Relaxed structures from a DFT study of an O vacancy holding one H in amorphous Ga-Zn oxide (Ga:Zn = 1:1)

They can include metastable forms and reference structures, such as a clean host or a free molecule. Learned potentials proposed many of the starting structures, and made any amorphous part.

A periodic cell (Ga36HO89Zn36, charge +1), relaxed in r2SCAN:
162
Lattice="12.6413 0 0 0 12.6413 0 0 0 12.6413" pbc="T T T"
Zn 2.765 6.347 0.018
O 11.334 1.435 0.077
O 7.929 11.998 0.177
Ga 10.454 2.96 0.348
O 3.899 2.669 0.547
Zn 9.001 7.82 0.602
O 11.434 4.521 0.667
O 8.838 5.606 1.046
Ga 3.842 11.201 1.049
Ga 11.58 9.307 1.108
Zn 12.261 0.253 1.211
Zn 7.68 1.043 1.169
O 6.316 4.453 1.175
O 2.609 7.747 1.194
O 11.075 11.185 1.328
Zn 2.533 1.322 1.384
O 9.069 2.727 1.613
O 10.814 7.626 1.621
O 1.348 12.309 1.617
Ga 5.275 3.025 1.712
Zn 6.347 8.085 1.661
Zn 7.331 10.883 1.677
O 8.024 9.063 1.822
Ga 10.859 5.829 1.979
O 5.437 11.479 1.995
Ga 7.978 4.329 2.084
O 0.362 9.337 2.37
O 6.621 1.986 2.526
O 1.458 2.59 2.527
O 3.168 10.472 2.683
Ga 1.336 10.861 2.722
O 12.632 5.782 2.751
Zn 3.436 8.379 2.799
O 8.461 12.168 2.772
Ga 10.261 11.758 2.929
O 11.325 0.642 3.089
O 3.633 0.946 3.057
Zn 10.148 2.195 3.149
Ga 0.643 4.13 3.171
O 5.298 7.955 3.156
O 9.854 4.875 3.27
Zn 0.62 7.575 3.292
O 4.45 3.515 3.379
Zn 8.984 8.999 3.559
Ga 4.602 12.143 3.579
O 7.204 4.765 3.713
Ga 2.86 2.543 3.842
O 10.435 10.263 3.911
O 11.829 3.185 4.066
O 2.406 7.46 4.216
Ga 7.042 1.757 4.269
O 2.055 4.292 4.393
O 9.65 7.453 4.423
O 7.317 9.681 4.427
Zn 12.583 1.35 4.522
O 0.813 11.38 4.457
Zn 7.654 11.505 4.453
O 8.875 1.799 4.565
Ga 5.633 4.304 4.581
Zn 8.437 5.947 4.581
O 6.136 0.122 4.698
Ga 10.718 4.441 4.844
Ga 6.137 8.357 4.762
Ga 2.916 5.83 4.91
Zn 12.001 10.155 4.981
O 12.591 8.29 5.124
O 1.929 1.507 5.224
O 3.811 11.679 5.289
O 4.675 5.601 5.424
Ga 2.038 12.256 5.514
O 6.349 2.872 5.566
O 11.656 5.786 5.633
O 7.181 7.04 5.617
Ga 10.952 7.562 5.666
O 8.982 11.809 5.781
Ga 9.669 0.862 5.961
O 11.482 0.891 6.074
O 9.292 4.388 6.091
O 4.994 8.468 6.175
Zn 1.591 8.14 6.278
Zn 5.241 0.086 6.41
O 2.123 6.155 6.589
Zn 4.129 10.051 6.59
O 10.881 9.537 6.712
Zn 7.765 3.122 6.93
Zn 5.376 6.702 6.989
O 2.305 9.754 7.04
Ga 9.28 10.503 7.005
Zn 0.286 5.786 7.08
Zn 2.536 1.949 7.236
O 9.908 7.019 7.247
Ga 8.122 7.525 7.168
O 1.408 12.441 7.23
O 8.823 1.579 7.407
O 3.591 3.576 7.402
O 7.947 9.311 7.51
Ga 10.168 5.197 7.554
O 4.33 1.022 7.803
Zn 12.351 1.051 7.751
O 5.32 11.154 7.817
Ga 3.007 5.171 7.95
O 11.81 4.458 7.979
O 0.275 7.59 8.003
O 7.021 6.427 8.146
Ga 11.772 9.003 8.29
Ga 1.676 10.95 8.285
O 1.055 2.205 8.419
O 4.237 6.349 8.549
O 9.46 11.519 8.499
O 6.696 3.443 8.554
Zn 4.883 2.831 8.669
Zn 6.443 9.827 8.701
Ga 9.292 0.645 8.941
O 9.242 4.625 9.022
O 0.157 10.353 9.037
Ga 0.468 3.726 9.142
Ga 4.489 12.293 9.065
Ga 7.407 5.001 9.178
O 1.653 5.124 9.201
O 10.977 1.456 9.26
O 2.873 11.561 9.591
Zn 1.043 6.976 9.738
O 10.649 8.799 9.698
Zn 10.429 3.295 9.819
O 5.404 8.561 9.956
H 8.077 7.631 10.097
Zn 9.44 10.298 10.052
Ga 4.152 7.228 10.168
O 8.135 1.005 10.262
O 7.491 10.23 10.433
O 4.133 2.62 10.466
O 5.342 0.016 10.603
O 12.19 3.601 10.718
O 2.48 7.74 10.747
Zn 11.688 0.725 10.941
Ga 7.008 8.402 10.887
Zn 12.279 10.678 10.917
O 10.603 11.676 10.947
O 7.254 4.843 11.024
Zn 7.16 12.127 11.027
Zn 7.532 2.648 11.062
O 12.365 6.572 11.117
Ga 11.08 7.937 11.291
O 0.673 12.312 11.342
Ga 2.401 11.844 11.391
O 9.406 3.454 11.546
O 4.302 5.821 11.49
Zn 3.3 3.909 11.575
O 9.641 6.817 11.558
Ga 4.768 1.451 11.779
Ga 8.91 5.241 11.843
Ga 0.008 4.94 11.922
O 12.603 9.144 12.109
O 3.014 10.342 12.31
O 1.768 4.755 12.357
Zn 5.994 5.658 12.365
Zn 1.863 8.787 12.367
O 10.072 9.274 12.379
O 6.437 1.893 12.46
O 6.663 7.558 12.53
O 3.517 0.177 12.596
Zn 9.681 11.255 12.564

A periodic cell (Ga36HO89Zn36, charge +1), relaxed in HSE06:
162
Lattice="12.6413 0 0 0 12.6413 0 0 0 12.6413" pbc="T T T"
O 11.345 1.455 0.086
O 7.929 11.991 0.187
Ga 10.45 2.971 0.344
O 3.912 2.663 0.554
Zn 9.024 7.817 0.611
O 11.431 4.528 0.656
O 8.835 5.606 1.038
Ga 11.59 9.307 1.102
Ga 3.834 11.21 1.051
Zn 12.24 0.262 1.242
Zn 7.661 1.042 1.163
O 6.316 4.447 1.171
O 2.607 7.742 1.18
O 11.067 11.183 1.344
Zn 2.532 1.32 1.388
O 9.073 2.739 1.613
O 10.835 7.619 1.614
O 1.335 12.313 1.614
Ga 5.274 3.032 1.723
Zn 6.363 8.081 1.667
Zn 7.328 10.882 1.689
O 8.032 9.057 1.82
Ga 10.872 5.827 1.976
O 5.425 11.476 2.002
Ga 7.977 4.336 2.074
O 0.352 9.346 2.38
O 6.614 1.983 2.526
O 1.465 2.601 2.526
O 3.157 10.469 2.664
Ga 1.336 10.865 2.716
O 12.632 5.77 2.76
Zn 3.436 8.364 2.785
O 8.456 12.157 2.784
Ga 10.252 11.755 2.937
O 11.307 0.641 3.101
O 3.631 0.946 3.062
Zn 10.134 2.198 3.159
Ga 0.65 4.127 3.182
O 5.299 7.95 3.153
O 9.865 4.883 3.263
Zn 0.621 7.573 3.295
O 4.454 3.511 3.386
Zn 8.979 9.001 3.572
Ga 4.609 12.155 3.58
O 7.203 4.774 3.698
Ga 2.858 2.543 3.839
O 10.422 10.276 3.931
O 11.83 3.192 4.07
O 2.406 7.448 4.203
Ga 7.038 1.756 4.266
O 2.064 4.29 4.39
O 9.65 7.452 4.429
O 7.295 9.686 4.401
Zn 12.568 1.359 4.541
O 0.822 11.38 4.452
Zn 7.655 11.504 4.474
O 8.865 1.783 4.569
Ga 5.639 4.311 4.573
Zn 8.439 5.938 4.595
O 6.133 0.127 4.701
Ga 10.73 4.459 4.834
Ga 6.135 8.353 4.756
Ga 2.917 5.83 4.907
Zn 12.009 10.146 4.963
O 12.586 8.286 5.131
O 1.93 1.504 5.219
O 3.81 11.679 5.28
O 4.673 5.595 5.419
Ga 2.04 12.258 5.508
O 6.361 2.885 5.553
O 7.187 7.05 5.617
O 11.652 5.791 5.651
Ga 10.947 7.562 5.672
O 8.973 11.807 5.805
Ga 9.66 0.858 5.967
O 11.468 0.893 6.083
O 9.299 4.394 6.071
O 5.005 8.473 6.172
Zn 1.583 8.136 6.287
Zn 5.234 0.066 6.416
O 2.12 6.153 6.58
Zn 4.126 10.044 6.592
O 10.88 9.529 6.721
Zn 7.757 3.109 6.94
Zn 5.376 6.706 6.986
O 2.307 9.75 7.047
Ga 9.291 10.499 7.015
Zn 0.282 5.791 7.101
Zn 2.538 1.952 7.237
O 9.899 7.014 7.243
Ga 8.12 7.528 7.17
O 1.412 12.433 7.222
O 8.824 1.574 7.413
O 3.587 3.579 7.419
Ga 10.165 5.195 7.538
O 7.952 9.312 7.507
O 4.333 1.018 7.807
Zn 12.345 1.044 7.759
O 5.316 11.151 7.822
Ga 3.004 5.178 7.939
O 11.796 4.45 7.978
O 0.276 7.595 8.009
O 7.022 6.428 8.143
Ga 11.776 9.005 8.292
Ga 1.679 10.951 8.282
O 1.048 2.21 8.406
O 4.226 6.355 8.543
O 9.472 11.517 8.504
O 6.692 3.452 8.559
Zn 4.88 2.829 8.679
Zn 6.45 9.828 8.706
Ga 9.296 0.639 8.945
O 9.235 4.618 8.998
O 0.163 10.352 9.028
Ga 0.463 3.725 9.131
Ga 4.489 12.293 9.066
Ga 7.411 5.006 9.173
O 1.63 5.132 9.162
O 10.973 1.452 9.27
O 2.876 11.562 9.585
Zn 1.044 6.974 9.747
O 10.665 8.804 9.705
Zn 10.434 3.305 9.81
O 5.407 8.551 9.956
H 8.074 7.638 10.091
Zn 9.442 10.293 10.054
Ga 4.157 7.221 10.165
O 8.13 0.997 10.251
O 7.491 10.226 10.438
O 4.131 2.611 10.476
O 5.335 0.008 10.605
O 12.193 3.612 10.706
O 2.49 7.727 10.752
Ga 7.001 8.401 10.893
Zn 12.278 10.678 10.908
Zn 11.689 0.721 10.958
O 7.267 4.852 11.015
O 10.6 11.674 10.957
Zn 7.156 12.128 11.036
Zn 7.541 2.645 11.053
O 12.366 6.576 11.125
Ga 11.082 7.936 11.294
O 0.683 12.309 11.313
Ga 2.406 11.849 11.384
O 9.411 3.463 11.541
O 4.309 5.813 11.482
Zn 3.314 3.902 11.598
O 9.643 6.819 11.554
Ga 4.77 1.446 11.78
Ga 8.912 5.247 11.84
Ga 0.009 4.939 11.916
O 12.611 9.151 12.11
O 1.764 4.755 12.343
O 3.025 10.355 12.303
O 6.442 1.885 12.442
Zn 6.003 5.658 12.356
Zn 1.877 8.801 12.363
O 10.087 9.27 12.384
O 6.646 7.561 12.527
O 3.515 0.18 12.595
Zn 2.764 6.35 12.632
Zn 9.685 11.25 12.574
